Relaxed structures: I4/mcm W5Si3(110) on Ibam Ba2ZnSb2(010)

3 cells of W5Si3(110) on 2 of Ba2ZnSb2(010), with [1-1-3] along [101]; the film is strained by +2.7% and −2.5% in the plane and −0.1% along its normal. The learned potential PET-MAD placed the film on the substrate, for up to three pairs of terminations. DFT then relaxed up to 6 Å on each side of the interface, with the rest of the substrate held and the rest of the film rigid, and the same atoms of each slab alone.

The interface (32 Ba, 32 Sb, 36 Si, 60 W and 16 Zn atoms), relaxed in r2SCAN+rVV10:
176
Lattice="6.9684 7.2047 0 -6.9684 7.2047 0 0 0 53.76" pbc="T T F"
Ba 0.003 5.69 6.852
Ba -3.479 8.738 6.853
Ba 3.49 8.738 6.853
Ba 0.003 12.895 6.852
Sb 0.005 2.134 7.198
Sb -3.48 5.096 7.198
Sb 3.488 5.096 7.198
Sb 0.005 9.339 7.198
Zn -1.739 3.614 8.77
Zn 1.747 3.612 8.769
Zn -1.739 10.819 8.77
Zn 1.747 10.817 8.769
Sb 0.005 5.089 10.288
Sb -3.478 9.333 10.286
Sb 3.49 9.333 10.286
Sb 0.005 12.294 10.288
Ba 0.007 1.453 10.697
Ba -3.482 5.762 10.7
Ba 3.486 5.762 10.7
Ba 0.007 8.658 10.697
Ba 0 5.066 13.868
Ba -3.484 9.344 13.868
Ba 3.484 9.344 13.868
Ba 0 12.271 13.868
Sb 0 1.48 14.241
Sb -3.484 5.725 14.241
Sb 3.484 5.725 14.241
Sb 0 8.684 14.241
Zn -5.226 7.205 15.807
Zn -1.742 7.205 15.807
Zn 1.742 7.205 15.807
Zn 5.226 7.205 15.807
Sb 0 5.725 17.372
Sb -3.484 8.684 17.372
Sb 3.484 8.684 17.372
Sb 0 12.93 17.372
Ba 0 2.139 17.746
Ba -3.484 5.066 17.746
Ba 3.484 5.066 17.746
Ba 0 9.344 17.746
Ba 0 5.741 20.955
Ba -3.484 8.668 20.955
Ba 3.484 8.668 20.955
Ba 0 12.946 20.955
Sb 0 2.123 21.328
Sb -3.484 5.082 21.328
Sb 3.484 5.082 21.328
Sb 0 9.328 21.328
Zn -1.742 3.602 22.894
Zn 1.742 3.602 22.894
Zn -1.742 10.807 22.894
Zn 1.742 10.807 22.894
Sb 0 5.082 24.459
Sb -3.484 9.327 24.459
Sb 3.484 9.328 24.459
Sb 0 12.287 24.459
Ba 0 1.464 24.833
Ba -3.484 5.741 24.833
Ba 3.484 5.741 24.833
Ba 0 8.668 24.833
Ba 0.006 12.291 27.917
Ba 0.004 5.096 27.981
Ba -3.463 9.261 27.994
Ba 3.474 9.261 27.994
Sb 0.006 1.527 28.202
Sb 0.006 8.603 28.295
Sb -3.512 5.639 28.537
Sb 3.527 5.643 28.543
Zn -5.264 7.313 29.945
Zn 5.288 7.316 29.947
Zn -1.773 7.185 30.153
Zn 1.785 7.184 30.153
Ba 0.026 2.494 31.549
Ba 0.008 9.624 31.497
Sb 0.008 5.841 31.984
Sb 0.009 13.556 31.995
Ba -3.691 5.135 32.107
Ba 3.711 5.137 32.109
Sb -3.422 8.701 32.88
Sb 3.443 8.701 32.88
W -5.609 7.392 34.43
W 5.629 7.391 34.43
Si 0.011 7.502 34.418
Si 0.011 12.096 34.425
Si 0.01 2.628 34.531
W -1.309 5.036 34.542
W 1.328 5.035 34.543
W -1.353 9.814 34.575
W 1.375 9.815 34.574
W -2.438 2.696 35.301
W 2.459 2.696 35.302
W -2.457 7.377 35.301
W 2.479 7.377 35.301
W -4.503 5.023 35.418
W 4.527 5.023 35.419
Si -4.61 7.457 36.743
Si 4.632 7.457 36.743
W 0.011 1.419 36.785
W 0.011 3.823 36.824
Si -2.345 5.022 36.803
Si 2.368 5.022 36.802
W 0.011 6.237 36.783
W 0.011 8.629 36.822
Si -2.364 9.815 36.79
Si 2.385 9.815 36.789
W 0.011 13.421 36.783
W 0.011 11.04 36.857
W -2.436 2.624 38.087
W 2.457 2.623 38.087
W -4.537 5.034 38.077
W 4.559 5.034 38.078
W -2.434 7.428 38.077
W 2.456 7.428 38.077
Si 0.01 2.607 39.072
W -5.559 7.433 39.148
Si 0.01 7.424 39.077
W 5.58 7.433 39.149
Si 0.011 12.264 39.09
W -1.389 5.034 39.159
W 1.41 5.034 39.157
W -1.386 9.826 39.166
W 1.408 9.826 39.165
Si -3.474 3.827 40.15
Si 3.495 3.827 40.148
Si -3.473 6.229 40.148
Si 3.495 6.229 40.15
Si -3.474 8.63 40.15
Si 3.495 8.63 40.148
W -1.389 2.627 41.154
W 1.409 2.626 41.153
W -1.39 7.43 41.154
W 1.409 7.429 41.153
W -1.39 12.233 41.154
W 1.409 12.232 41.153
Si 0.012 0.225 41.251
Si 0.012 5.028 41.251
Si 0.012 9.831 41.251
W -2.439 5.027 42.184
W 2.458 5.027 42.184
W -4.51 7.428 42.184
W 4.529 7.429 42.184
W -2.439 9.83 42.184
W 2.458 9.83 42.184
W 0.008 1.425 43.501
Si -2.358 2.624 43.544
Si 2.375 2.625 43.543
W 0.009 3.826 43.502
Si -4.593 5.026 43.543
Si 4.611 5.025 43.544
W 0.008 6.228 43.501
Si -2.358 7.427 43.544
Si 2.375 7.428 43.543
W 0.009 8.63 43.502
W 0.008 11.031 43.501
W 0.009 13.433 43.502
W -2.379 5.028 44.926
W 2.397 5.026 44.93
W -4.572 7.428 44.93
W 4.59 7.429 44.926
W -2.379 9.831 44.926
W 2.397 9.829 44.93
Si 0.01 0.228 45.887
W -1.364 2.626 45.867
W 1.39 2.624 45.871
Si 0.01 5.031 45.887
W -1.364 7.429 45.867
W 1.39 7.427 45.871
Si 0.01 9.834 45.887
W -1.364 12.232 45.867
W 1.39 12.23 45.871
Si -3.468 3.826 46.981
Si 3.494 3.828 46.975
Si -3.474 6.229 46.975
Si 3.5 6.228 46.981
Si -3.468 8.629 46.981
Si 3.494 8.631 46.975

The strained slab of I4/mcm W5Si3(110) alone (36 Si and 60 W atoms), relaxed in r2SCAN+rVV10:
96
Lattice="6.9684 7.2047 0 -6.9684 7.2047 0 0 0 25.92" pbc="T T F"
Si 0.015 2.633 6.607
Si 0.015 7.436 6.607
Si 0.015 12.239 6.607
W -1.306 5.035 6.88
W 1.334 5.035 6.881
W -5.634 7.437 6.881
W 5.663 7.437 6.881
W -1.305 9.838 6.881
W 1.335 9.838 6.881
W -2.42 2.633 7.686
W 2.449 2.634 7.686
W -4.518 5.035 7.686
W 4.549 5.035 7.686
W -2.419 7.437 7.686
W 2.449 7.437 7.686
W 0.015 1.436 9.079
W 0.015 3.831 9.078
Si -2.365 5.035 9.085
Si 2.396 5.035 9.085
W 0.016 6.239 9.079
Si -4.573 7.437 9.085
Si 4.604 7.437 9.085
W 0.016 8.634 9.078
Si -2.365 9.838 9.085
Si 2.395 9.838 9.085
W 0.015 11.042 9.079
W 0.016 13.437 9.078
W -2.415 2.634 10.392
W 2.445 2.633 10.392
W -4.523 5.035 10.392
W 4.553 5.036 10.392
W -2.415 7.437 10.392
W 2.445 7.436 10.392
Si 0.015 2.634 11.37
W -1.387 5.035 11.441
W 1.417 5.035 11.44
W -5.552 7.437 11.44
Si 0.015 7.437 11.37
W 5.582 7.437 11.441
W -1.387 9.838 11.441
W 1.417 9.838 11.441
Si 0.015 12.24 11.37
Si -3.47 3.834 12.449
Si 3.5 3.835 12.447
Si -3.469 6.236 12.447
Si 3.499 6.236 12.449
Si -3.47 8.637 12.449
Si 3.5 8.638 12.447
W -1.385 2.634 13.454
W 1.414 2.633 13.452
W -1.385 7.437 13.454
W 1.414 7.436 13.452
W -1.385 12.24 13.454
W 1.414 12.239 13.452
Si 0.016 0.232 13.551
Si 0.016 5.035 13.551
Si 0.016 9.838 13.551
W -2.435 5.035 14.484
W 2.463 5.034 14.483
W -4.506 7.435 14.483
W 4.534 7.436 14.484
W -2.435 9.838 14.484
W 2.463 9.837 14.483
W 0.012 1.432 15.8
Si -2.353 2.631 15.843
Si 2.379 2.632 15.842
W 0.013 3.834 15.802
Si -4.589 5.033 15.842
Si 4.615 5.032 15.843
W 0.012 6.235 15.8
Si -2.353 7.434 15.843
Si 2.379 7.435 15.842
W 0.013 8.637 15.802
W 0.012 11.038 15.8
W 0.013 13.44 15.802
W -2.374 5.035 17.226
W 2.401 5.033 17.23
W -4.567 7.435 17.23
W 4.594 7.436 17.226
W -2.374 9.838 17.226
W 2.401 9.837 17.23
Si 0.014 0.235 18.186
W -1.36 2.633 18.166
W 1.394 2.631 18.17
Si 0.014 5.038 18.186
W -1.36 7.436 18.166
W 1.394 7.434 18.17
Si 0.014 9.841 18.186
W -1.36 12.24 18.166
W 1.394 12.238 18.17
Si -3.464 3.833 19.281
Si 3.498 3.835 19.274
Si -3.47 6.237 19.274
Si 3.504 6.235 19.281
Si -3.464 8.636 19.281
Si 3.498 8.638 19.274

The interface (32 Ba, 32 Sb, 36 Si, 60 W and 16 Zn atoms), relaxed in r2SCAN+rVV10:
176
Lattice="6.9684 7.2047 0 -6.9684 7.2047 0 0 0 53.76" pbc="T T F"
Ba 0.003 5.69 6.677
Ba -3.479 8.738 6.678
Ba 3.49 8.738 6.678
Ba 0.003 12.895 6.677
Sb 0.005 2.134 7.024
Sb -3.48 5.096 7.023
Sb 3.488 5.096 7.023
Sb 0.005 9.339 7.024
Zn -1.739 3.614 8.595
Zn 1.747 3.612 8.594
Zn -1.739 10.819 8.595
Zn 1.747 10.817 8.594
Sb 0.005 5.089 10.113
Sb -3.478 9.333 10.112
Sb 3.49 9.333 10.112
Sb 0.005 12.294 10.113
Ba 0.007 1.453 10.522
Ba -3.482 5.762 10.525
Ba 3.486 5.762 10.525
Ba 0.007 8.658 10.522
Ba 0 5.066 13.693
Ba -3.484 9.344 13.693
Ba 3.484 9.344 13.693
Ba 0 12.271 13.693
Sb 0 1.48 14.067
Sb -3.484 5.725 14.067
Sb 3.484 5.725 14.067
Sb 0 8.684 14.067
Zn -5.226 7.205 15.632
Zn -1.742 7.205 15.632
Zn 1.742 7.205 15.632
Zn 5.226 7.205 15.632
Sb 0 5.725 17.198
Sb -3.484 8.684 17.198
Sb 3.484 8.684 17.198
Sb 0 12.93 17.198
Ba 0 2.139 17.571
Ba -3.484 5.066 17.571
Ba 3.484 5.066 17.571
Ba 0 9.344 17.571
Ba 0 5.741 20.78
Ba -3.484 8.668 20.78
Ba 3.484 8.668 20.78
Ba 0 12.946 20.78
Sb 0 2.123 21.154
Sb -3.484 5.082 21.154
Sb 3.484 5.082 21.154
Sb 0 9.328 21.154
Zn -1.742 3.602 22.719
Zn 1.742 3.602 22.719
Zn -1.742 10.807 22.719
Zn 1.742 10.807 22.719
Sb 0 5.082 24.284
Sb -3.484 9.327 24.284
Sb 3.484 9.328 24.284
Sb 0 12.287 24.284
Ba 0 1.464 24.658
Ba -3.484 5.741 24.658
Ba 3.484 5.741 24.658
Ba 0 8.668 24.658
Ba -0.045 4.974 27.774
Ba -3.469 9.378 27.813
Ba 3.495 9.316 27.926
Ba -0.013 12.346 27.922
Sb -0.012 8.805 28.148
Sb -3.489 5.657 28.173
Sb 3.486 5.819 28.23
Sb 0.037 1.414 28.293
Zn -1.734 7.204 29.636
Zn 1.528 7.214 29.655
Zn -5.052 7.123 29.827
Zn 5.217 7.226 30.028
Sb -0.113 5.749 31.17
Sb -3.289 8.621 31.346
Ba 0.34 2.106 31.63
Ba 3.092 5.145 31.557
Sb 3.493 8.676 31.666
Ba -0.01 9.517 31.685
Sb -0.046 13.031 31.67
Ba -3.382 4.967 31.803
Si -1.916 2.596 33.733
Si -1.936 7.482 33.676
Si -1.789 12.026 33.77
Si 1.566 6.13 34.635
W 2.971 8.5 34.617
Si 1.61 10.93 34.64
W 0.261 13.387 34.613
Si -5.318 8.578 34.668
W 0.25 3.732 34.761
W 2.951 3.76 34.792
W -3.993 6.226 34.843
W 0.203 8.469 34.831
W -0.822 1.276 35.584
W -2.946 3.838 35.623
W 4.052 6.208 35.587
W -0.879 6.083 35.667
W -2.902 8.624 35.723
W -0.794 10.844 35.659
Si -0.76 3.746 37.028
W 1.643 4.957 37.048
W 1.6 7.337 37.038
W -5.352 7.361 37.048
Si 3.952 8.553 36.975
W 1.63 9.755 37.031
Si -2.99 10.965 37.049
W 1.604 12.144 37.021
Si -0.722 13.343 36.978
W 1.566 2.541 37.061
Si -3.001 6.152 37.089
Si -0.75 8.541 37.089
W -0.848 1.339 38.341
W 4.07 6.158 38.336
W -2.91 3.735 38.36
W -0.816 6.142 38.358
W -2.951 8.559 38.387
W -0.826 10.958 38.373
Si 1.62 6.149 39.326
Si -5.381 8.545 39.333
Si 1.613 10.954 39.315
W 0.207 3.746 39.41
W 3.006 3.744 39.412
W -3.962 6.145 39.412
W 0.207 8.549 39.41
W 3.006 8.547 39.412
W 0.207 13.352 39.41
Si -1.879 2.544 40.414
Si -1.878 4.946 40.412
Si -1.879 7.348 40.414
Si 5.09 7.348 40.412
Si -1.878 9.749 40.412
Si -1.879 12.151 40.414
W 0.205 1.344 41.418
W 0.205 6.147 41.418
W 3.004 6.146 41.417
W -3.964 8.548 41.417
W 3.004 10.949 41.417
W 0.205 10.95 41.418
Si 1.606 3.745 41.516
Si -5.362 6.147 41.516
Si 1.606 8.548 41.516
W -0.843 3.744 42.452
W -2.914 6.147 42.45
W -0.843 8.547 42.452
W 4.054 8.549 42.45
W -2.914 10.95 42.45
W -0.843 13.35 42.452
Si -0.764 1.321 43.796
W 1.609 2.546 43.771
Si -2.996 3.762 43.795
W 1.598 4.941 43.77
Si -0.764 6.124 43.796
Si 3.972 6.163 43.795
W -5.37 7.343 43.77
W 1.609 7.349 43.771
Si -2.996 8.565 43.795
W 1.598 9.744 43.77
Si -0.764 10.927 43.796
W 1.609 12.153 43.771
W -0.802 3.675 45.182
W -2.957 6.218 45.184
W -0.802 8.478 45.182
W 4.012 8.619 45.184
W -2.957 11.021 45.184
W -0.802 13.281 45.182
W 0.208 1.297 46.087
W 0.208 6.1 46.087
W 3.01 6.191 46.089
W -3.958 8.592 46.089
W 0.207 10.903 46.087
W 3.01 10.994 46.089
Si 1.608 3.746 46.194
Si -5.36 6.148 46.194
Si 1.608 8.549 46.194
Si -1.88 4.949 47.133
Si 5.088 7.351 47.133
Si -1.88 9.752 47.133

The strained slab of I4/mcm W5Si3(110) alone (36 Si and 60 W atoms), relaxed in r2SCAN+rVV10:
96
Lattice="6.9684 7.2047 0 -6.9684 7.2047 0 0 0 26.88" pbc="T T F"
Si -1.869 2.556 6.749
Si -1.869 7.359 6.749
Si -1.869 12.162 6.749
Si 1.617 6.159 7.625
Si -5.352 8.56 7.625
Si 1.617 10.962 7.625
W 0.203 3.706 7.8
W 3.03 3.805 7.8
W -3.938 6.207 7.8
W 0.203 8.509 7.8
W 3.03 8.608 7.8
W 0.203 13.312 7.8
W -0.842 1.254 8.67
W -2.894 3.858 8.67
W -0.842 6.057 8.67
W 4.075 6.26 8.67
W -2.894 8.661 8.67
W -0.842 10.86 8.67
W 1.596 2.546 10.056
Si -0.735 3.739 10.076
W 1.636 4.968 10.055
Si -3.002 6.175 10.076
W 1.596 7.349 10.056
W -5.332 7.369 10.055
Si -0.735 8.542 10.076
Si 3.966 8.576 10.076
W 1.636 9.771 10.055
Si -3.002 10.978 10.076
W 1.596 12.152 10.056
Si -0.735 13.345 10.076
W -0.822 1.348 11.381
W -2.914 3.763 11.381
W -0.822 6.152 11.381
W 4.054 6.164 11.381
W -2.914 8.566 11.381
W -0.823 10.955 11.381
Si 1.615 6.158 12.345
Si -5.353 8.559 12.345
Si 1.616 10.961 12.345
W 0.217 3.758 12.435
W 3.016 3.755 12.436
W -3.952 6.157 12.436
W 0.217 8.561 12.435
W 3.016 8.558 12.436
W 0.217 13.364 12.435
Si -1.869 2.556 13.438
Si -1.868 4.958 13.436
Si -1.869 7.359 13.438
Si 5.1 7.359 13.436
Si -1.868 9.761 13.436
Si -1.869 12.162 13.438
W 0.215 1.355 14.443
W 0.215 6.158 14.443
W 3.014 6.158 14.441
W -3.954 8.559 14.441
W 0.215 10.962 14.443
W 3.014 10.961 14.441
Si 1.616 3.756 14.54
Si -5.352 6.158 14.54
Si 1.616 8.56 14.54
W -0.833 3.755 15.476
W -2.904 6.159 15.475
W -0.833 8.558 15.476
W 4.064 8.56 15.475
W -2.904 10.962 15.475
W -0.833 13.362 15.476
Si -0.754 1.332 16.82
W 1.619 2.558 16.796
Si -2.986 3.773 16.819
W 1.608 4.953 16.794
Si -0.754 6.135 16.82
Si 3.982 6.175 16.819
W -5.36 7.354 16.794
W 1.619 7.361 16.796
Si -2.986 8.576 16.819
W 1.608 9.756 16.794
Si -0.755 10.938 16.82
W 1.619 12.164 16.796
W -0.793 3.687 18.206
W -2.947 6.229 18.208
W -0.793 8.49 18.206
W 4.022 8.631 18.208
W -2.947 11.032 18.208
W -0.793 13.293 18.206
W 0.217 1.308 19.111
W 0.217 6.111 19.111
W 3.02 6.202 19.113
W -3.948 8.604 19.113
W 0.217 10.914 19.111
W 3.02 11.005 19.113
Si 1.618 3.758 19.218
Si -5.351 6.159 19.218
Si 1.618 8.561 19.218
Si -1.87 4.96 20.157
Si 5.098 7.362 20.157
Si -1.87 9.764 20.157

The interface (32 Ba, 32 Sb, 36 Si, 60 W and 16 Zn atoms), relaxed in r2SCAN+rVV10:
176
Lattice="6.9684 7.2047 0 -6.9684 7.2047 0 0 0 53.76" pbc="T T F"
Ba 0.003 5.69 6.948
Ba 0.003 12.895 6.948
Ba -3.479 8.738 6.95
Ba 3.49 8.738 6.95
Sb 0.005 2.134 7.295
Sb -3.48 5.096 7.294
Sb 3.488 5.096 7.294
Sb 0.005 9.339 7.295
Zn -1.739 3.614 8.867
Zn 1.747 3.612 8.865
Zn -1.739 10.819 8.867
Zn 1.747 10.817 8.865
Sb 0.005 5.089 10.384
Sb -3.478 9.333 10.383
Sb 3.49 9.333 10.383
Sb 0.005 12.294 10.384
Ba 0.007 1.453 10.793
Ba -3.482 5.762 10.797
Ba 3.486 5.762 10.797
Ba 0.007 8.658 10.793
Ba 0 5.066 13.965
Ba -3.484 9.344 13.965
Ba 3.484 9.344 13.965
Ba 0 12.271 13.965
Sb 0 1.48 14.338
Sb -3.484 5.725 14.338
Sb 3.484 5.725 14.338
Sb 0 8.684 14.338
Zn -5.226 7.205 15.904
Zn -1.742 7.205 15.904
Zn 1.742 7.205 15.904
Zn 5.226 7.205 15.904
Sb 0 5.725 17.469
Sb -3.484 8.684 17.469
Sb 3.484 8.684 17.469
Sb 0 12.93 17.469
Ba 0 2.139 17.843
Ba -3.484 5.066 17.843
Ba 3.484 5.066 17.843
Ba 0 9.344 17.843
Ba 0 5.741 21.051
Ba -3.484 8.668 21.051
Ba 3.484 8.668 21.051
Ba 0 12.946 21.051
Sb 0 2.123 21.425
Sb -3.484 5.082 21.425
Sb 3.484 5.082 21.425
Sb 0 9.328 21.425
Zn -1.742 3.602 22.99
Zn 1.742 3.602 22.99
Zn -1.742 10.807 22.99
Zn 1.742 10.807 22.99
Sb 0 5.082 24.556
Sb -3.484 9.327 24.556
Sb 3.484 9.328 24.556
Sb 0 12.287 24.556
Ba 0 1.464 24.929
Ba -3.484 5.741 24.929
Ba 3.484 5.741 24.929
Ba 0 8.668 24.929
Ba 0.003 5.073 28.096
Ba -3.526 9.32 28.099
Ba 3.433 9.313 28.152
Ba 0.01 12.285 28.151
Sb -0.037 1.463 28.448
Sb -3.467 5.691 28.523
Sb 3.484 5.716 28.459
Sb -0.062 8.693 28.516
Zn -5.216 7.188 30.089
Zn -1.773 7.195 30.075
Zn 1.683 7.207 30.089
Zn 5.194 7.202 30.084
Sb 0.099 5.754 31.691
Sb -3.639 8.623 31.708
Sb 3.335 8.616 31.741
Sb 0.101 12.978 31.744
Ba -0.205 2.234 31.814
Ba 3.62 4.959 31.838
Ba -0.276 9.41 32.034
Ba -3.284 4.975 32.053
Si 1.677 3.595 34.207
Si -5.436 5.994 34.209
Si 1.605 6.014 34.203
Si -5.234 8.385 34.215
Si 1.806 8.401 34.224
Si 1.676 10.797 34.262
Si -1.782 4.795 35.214
Si 5.156 7.197 35.209
Si -1.841 9.602 35.21
W -0.394 2.377 35.318
W 3.739 4.817 35.32
W -3.156 7.177 35.273
W -0.468 7.221 35.287
W 3.898 9.609 35.297
W -0.555 11.99 35.3
W -4.199 4.792 36.248
W 0.594 4.804 36.241
W -4.217 9.592 36.243
W 0.573 9.605 36.249
W -6.396 7.171 36.264
W 2.771 7.223 36.267
Si 0.546 2.409 37.627
W -1.817 3.605 37.626
Si 2.797 4.782 37.629
W -1.815 5.993 37.62
W 5.148 6 37.635
Si -4.161 7.21 37.604
Si 0.538 7.186 37.609
W -1.809 8.403 37.62
W 5.165 8.396 37.633
Si 2.801 9.601 37.605
W -1.807 10.791 37.627
Si 0.543 12 37.606
W -4.267 4.802 38.958
W 0.65 4.802 38.966
W -6.316 7.193 38.961
W 2.693 7.203 38.961
W -4.276 9.594 38.966
W 0.643 9.596 38.961
Si -1.813 4.798 39.906
Si 5.155 7.199 39.906
Si -1.813 9.601 39.906
W -0.411 2.394 40.003
W 3.758 4.798 40.002
W -3.21 7.199 40.002
W -0.411 7.197 40.003
W 3.758 9.601 40.002
W -0.411 12 40.003
Si 1.672 3.596 41.006
Si -5.297 5.998 41.006
Si 1.672 5.998 41.004
Si -5.296 8.399 41.004
Si 1.672 8.399 41.006
Si 1.672 10.801 41.004
W -3.215 4.798 42.007
W -0.409 4.798 42.006
W 3.753 7.199 42.007
W 6.559 7.199 42.006
W -3.215 9.601 42.007
W -0.409 9.601 42.006
Si -1.811 2.396 42.08
Si -1.811 7.199 42.08
Si -1.811 12.002 42.08
W 0.624 2.395 43.054
W 2.721 4.797 43.051
W -4.247 7.199 43.051
W 0.624 7.198 43.054
W 2.721 9.6 43.051
W 0.624 12.001 43.054
W -1.815 3.591 44.358
Si -4.21 4.795 44.375
Si 0.586 4.794 44.375
W -1.813 6.003 44.356
W 5.153 5.993 44.358
Si -6.382 7.196 44.375
Si 2.758 7.197 44.375
W -1.815 8.395 44.358
W 5.156 8.405 44.356
Si -4.21 9.599 44.375
Si 0.586 9.597 44.375
W -1.812 10.807 44.356
W 0.531 2.395 45.733
W 2.812 4.797 45.732
W -4.156 7.199 45.732
W 0.531 7.198 45.733
W 2.812 9.601 45.732
W 0.531 12.001 45.733
W -3.085 4.796 46.57
W -0.543 4.794 46.568
W 3.884 7.197 46.57
W 6.425 7.196 46.568
W -3.085 9.599 46.57
W -0.543 9.598 46.568
Si -1.812 2.393 46.817
Si -1.812 7.196 46.817
Si -1.812 11.999 46.817

The strained slab of I4/mcm W5Si3(110) alone (36 Si and 60 W atoms), relaxed in r2SCAN+rVV10:
96
Lattice="6.9684 7.2047 0 -6.9684 7.2047 0 0 0 25.92" pbc="T T F"
Si 1.672 3.598 6.694
Si -5.296 5.999 6.694
Si 1.672 5.999 6.694
Si -5.296 8.401 6.694
Si 1.672 8.401 6.694
Si 1.672 10.802 6.694
Si -1.812 4.798 7.657
Si 5.156 7.2 7.657
Si -1.812 9.602 7.657
W -0.434 2.397 7.778
W 3.779 4.798 7.779
W -3.189 7.2 7.779
W -0.434 7.2 7.778
W 3.779 9.602 7.779
W -0.434 12.003 7.778
W -4.209 4.799 8.721
W 0.584 4.798 8.721
W -6.384 7.2 8.721
W 2.76 7.2 8.721
W -4.209 9.602 8.721
W 0.584 9.601 8.721
Si 0.537 2.397 10.085
W -1.812 3.606 10.09
Si 2.806 4.799 10.085
W -1.812 5.991 10.089
W 5.156 6.008 10.09
Si -4.162 7.2 10.085
Si 0.537 7.2 10.085
W -1.812 8.409 10.09
W 5.156 8.393 10.089
Si 2.806 9.602 10.085
W -1.812 10.794 10.089
Si 0.537 12.003 10.085
W -4.275 4.799 11.419
W 0.65 4.798 11.419
W -6.318 7.199 11.419
W 2.693 7.201 11.419
W -4.275 9.602 11.419
W 0.65 9.601 11.419
Si -1.814 4.799 12.37
Si 5.155 7.201 12.37
Si -1.814 9.602 12.37
W -0.412 2.395 12.468
W 3.758 4.8 12.467
W -3.211 7.201 12.467
W -0.412 7.199 12.468
W 3.758 9.603 12.467
W -0.412 12.002 12.468
Si 1.671 3.598 13.47
Si -5.297 5.999 13.47
Si 1.672 6 13.468
Si -5.296 8.401 13.468
Si 1.671 8.401 13.47
Si 1.672 10.803 13.468
Si -1.811 2.398 14.545
W -3.216 4.8 14.471
W -0.41 4.799 14.471
Si -1.812 7.201 14.545
W 3.753 7.201 14.471
W 6.559 7.201 14.471
W -3.216 9.603 14.471
W -0.41 9.603 14.471
Si -1.812 12.004 14.545
W 0.624 2.397 15.518
W 2.721 4.799 15.516
W -4.247 7.201 15.516
W 0.624 7.2 15.518
W 2.721 9.602 15.516
W 0.624 12.003 15.518
W -1.815 3.593 16.822
Si -4.21 4.797 16.84
Si 0.586 4.796 16.84
W -1.813 6.005 16.821
W 5.153 5.995 16.822
Si -6.383 7.198 16.84
Si 2.758 7.199 16.84
W -1.815 8.396 16.822
W 5.155 8.407 16.821
Si -4.21 9.6 16.84
Si 0.586 9.599 16.84
W -1.813 10.808 16.821
W 0.53 2.397 18.197
W 2.812 4.799 18.197
W -4.157 7.201 18.197
W 0.53 7.2 18.197
W 2.812 9.602 18.197
W 0.53 12.003 18.197
W -3.085 4.797 19.035
W -0.544 4.796 19.033
W 3.883 7.199 19.035
W 6.425 7.198 19.033
W -3.085 9.601 19.035
W -0.544 9.599 19.033
Si -1.813 2.395 19.281
Si -1.813 7.198 19.281
Si -1.813 12.001 19.281
